Relaxed surfaces of Ta6O13Nb12Bi4 (P4mm)

Miller indices refer to the conventional cell with roughly a = 4.2 Å, c = 31.0 Å. A slab's termination, or an adsorbate's site, needn't be the most stable one. Unless it was free, the lattice is the bulk crystal's, which may come from another functional.

A (001) slab (8 Bi, 24 Nb, 26 O and 12 Ta atoms, net moment 0.5 μB), relaxed in r2SCAN with the first 48 atoms held:
70
Lattice="5.968 0 0 0 5.968 0 0 0 43.2624" pbc="T T F"
Nb 2.984 0 11.866
O 1.493 1.493 11.91
O 4.475 1.493 11.91
Nb 0 2.984 11.866
O 1.493 4.475 11.91
O 4.475 4.475 11.91
O 0 0 14.017
Nb 1.492 1.492 13.978
Nb 4.476 1.492 13.978
O 2.984 2.984 14.017
Nb 1.492 4.476 13.978
Nb 4.476 4.476 13.978
Nb 2.984 0 16.107
O 1.492 1.492 16.124
O 4.476 1.492 16.124
Nb 0 2.984 16.107
O 1.492 4.476 16.124
O 4.476 4.476 16.124
O 0 0 18.053
O 2.984 2.984 18.053
Ta 1.492 1.492 18.169
Ta 4.476 1.492 18.169
Ta 1.492 4.476 18.169
Ta 4.476 4.476 18.169
Bi 2.984 0 20.315
Bi 0 2.984 20.315
Bi 0 0 22.983
Bi 2.984 2.984 22.983
Nb 2.984 0 23.371
Nb 0 2.984 23.371
Nb 1.492 1.492 25.284
Nb 4.476 1.492 25.284
Nb 1.492 4.476 25.284
Nb 4.476 4.476 25.284
O 2.984 0 25.561
O 0 2.984 25.561
Nb 0 0 27.444
O 1.492 1.492 27.438
O 4.476 1.492 27.438
Nb 2.984 2.984 27.444
O 1.492 4.476 27.438
O 4.476 4.476 27.438
O 2.984 0 29.529
Ta 1.492 1.492 29.487
Ta 4.476 1.492 29.487
O 0 2.984 29.529
Ta 1.492 4.476 29.487
Ta 4.476 4.476 29.487
Bi 2.984 0 7.421
Bi 0 2.984 7.421
Nb 0 0 7.923
Nb 2.984 2.984 7.923
Nb 1.492 1.492 9.803
Nb 4.476 1.492 9.803
Nb 1.492 4.476 9.803
Nb 4.476 4.476 9.803
Nb 0 0 31.566
O 1.492 1.492 31.6
O 4.476 1.492 31.6
Nb 2.984 2.984 31.567
O 1.492 4.476 31.6
O 4.476 4.476 31.6
O 2.984 0 33.525
O 0 2.984 33.525
Ta 1.492 1.492 33.672
Ta 4.476 1.492 33.672
Ta 1.492 4.476 33.672
Ta 4.476 4.476 33.672
Bi 0 0 35.857
Bi 2.984 2.984 35.857

A (001) slab (8 Bi, 24 Nb, 26 O and 12 Ta atoms, net moment 0.8 μB), relaxed in r2SCAN with the first 46 atoms held:
70
Lattice="5.968 0 0 0 5.968 0 0 0 43.2691" pbc="T T F"
Nb 0 0 11.911
O 1.492 1.492 11.905
O 4.476 1.492 11.905
Nb 2.984 2.984 11.911
O 1.492 4.476 11.905
O 4.476 4.476 11.905
O 2.984 0 13.996
Ta 1.492 1.492 13.954
Ta 4.476 1.492 13.954
O 0 2.984 13.996
Ta 1.492 4.476 13.954
Ta 4.476 4.476 13.954
Nb 0 0 16.05
O 1.492 1.492 16.071
O 4.476 1.492 16.071
Nb 2.984 2.984 16.051
O 1.492 4.476 16.071
O 4.476 4.476 16.071
O 2.984 0 17.997
O 0 2.984 17.997
Ta 1.492 1.492 18.13
Ta 4.476 1.492 18.13
Ta 1.492 4.476 18.13
Ta 4.476 4.476 18.13
Bi 0 0 20.279
Bi 2.984 2.984 20.28
Bi 2.984 0 22.954
Bi 0 2.984 22.954
Nb 0 0 23.355
Nb 2.984 2.984 23.357
Nb 1.491 1.491 25.31
Nb 4.477 1.491 25.31
Nb 1.491 4.477 25.31
Nb 4.477 4.477 25.31
Nb 2.984 0 27.371
O 1.493 1.493 27.415
O 4.475 1.493 27.415
Nb 0 2.984 27.371
O 1.493 4.475 27.415
O 4.475 4.475 27.415
O 0 0 29.522
Nb 1.492 1.492 29.483
Nb 4.476 1.492 29.483
O 2.984 2.984 29.521
Nb 1.492 4.476 29.483
Nb 4.476 4.476 29.483
Bi 0 0 7.418
Bi 2.984 2.984 7.418
Nb 2.984 0 7.879
Nb 0 2.984 7.879
Nb 1.492 1.492 9.753
Nb 4.476 1.492 9.753
Nb 1.492 4.476 9.753
Nb 4.476 4.476 9.753
O 2.984 0 10.022
O 0 2.984 10.022
Nb 2.984 0 31.588
O 1.492 1.492 31.621
O 4.476 1.492 31.621
Nb 0 2.984 31.588
O 1.492 4.476 31.621
O 4.476 4.476 31.621
O 0 0 33.551
O 2.984 2.984 33.551
Ta 1.492 1.492 33.682
Ta 4.476 1.492 33.682
Ta 1.492 4.476 33.682
Ta 4.476 4.476 33.682
Bi 2.984 0 35.871
Bi 0 2.984 35.871
